Relaxed point defects in SeSc2Te2 (P63/mmc)

Each is one defect in a periodic cell, named by the atoms that it adds and removes. Nearby atoms may have rearranged, and its site needn't be the most stable one. Unless it was free, the lattice is the bulk crystal's, which may come from another functional.

One Se vacancy (Sc28Se13Te28), relaxed in r2SCAN:
69
Lattice="8.0259 6.9506 0 -10.0324 3.4753 0 4.0129 6.9506 20.52" pbc="T T T"
Te -4.065 4.651 1.741
Te 4.055 4.675 1.731
Te -1.999 8.055 1.727
Te -0.005 4.591 1.844
Te -8.066 4.658 1.843
Te 2.001 8.111 1.773
Te 6.054 8.134 1.843
Sc -6.04 3.475 3.37
Sc -2.114 3.534 3.383
Sc 2.116 3.547 3.354
Sc -4.014 6.948 3.368
Sc 0.005 6.935 3.368
Sc 4.021 6.973 3.369
Sc -2.007 10.297 3.354
Se -6.022 5.819 5.13
Se -2.033 5.803 5.13
Se 2.019 5.785 5.13
Se -4.002 9.27 5.13
Se -0.024 9.255 5.13
Se 3.984 9.286 5.13
Sc -2.114 3.534 6.877
Sc 2.116 3.547 6.906
Sc -4.014 6.948 6.892
Sc 0.005 6.935 6.891
Sc 4.021 6.973 6.891
Sc -2.006 10.297 6.907
Sc 1.986 10.426 6.889
Te -0.005 4.591 8.416
Te 6.054 8.134 8.416
Te -0.04 11.609 8.417
Te -1.999 8.055 8.533
Te 2.001 8.111 8.487
Te -5.978 8.15 8.529
Te 3.96 11.602 8.519
Te -2.003 5.789 12.029
Te 2.008 5.791 12.027
Te -4.009 9.267 12.029
Te 0.004 9.267 12.027
Te 4.017 9.265 12.027
Te 8.029 9.266 12.026
Te 2.008 12.742 12.029
Sc -4.01 6.949 13.623
Sc 4.015 6.949 13.623
Sc 0.003 6.95 13.623
Sc -2.002 10.426 13.623
Sc 2.011 10.424 13.623
Sc 6.023 10.422 13.623
Sc 0.001 13.9 13.623
Se -2.003 8.107 15.39
Se 2.01 8.107 15.39
Se 6.023 8.107 15.39
Se 0.003 11.582 15.39
Se 4.016 11.582 15.39
Se 8.029 11.583 15.39
Se 2.01 15.058 15.39
Sc 4.017 6.95 17.157
Sc -2.002 10.423 17.157
Sc 2.01 10.421 17.157
Sc 6.02 10.424 17.157
Sc 0.003 13.899 17.157
Sc 4.015 13.9 17.157
Sc 8.027 13.898 17.157
Te -4.009 9.266 18.753
Te 0.003 9.264 18.753
Te 4.016 9.265 18.754
Te -2.005 12.741 18.751
Te 2.01 12.739 18.751
Te 6.02 12.741 18.753
Te 10.036 12.742 18.751
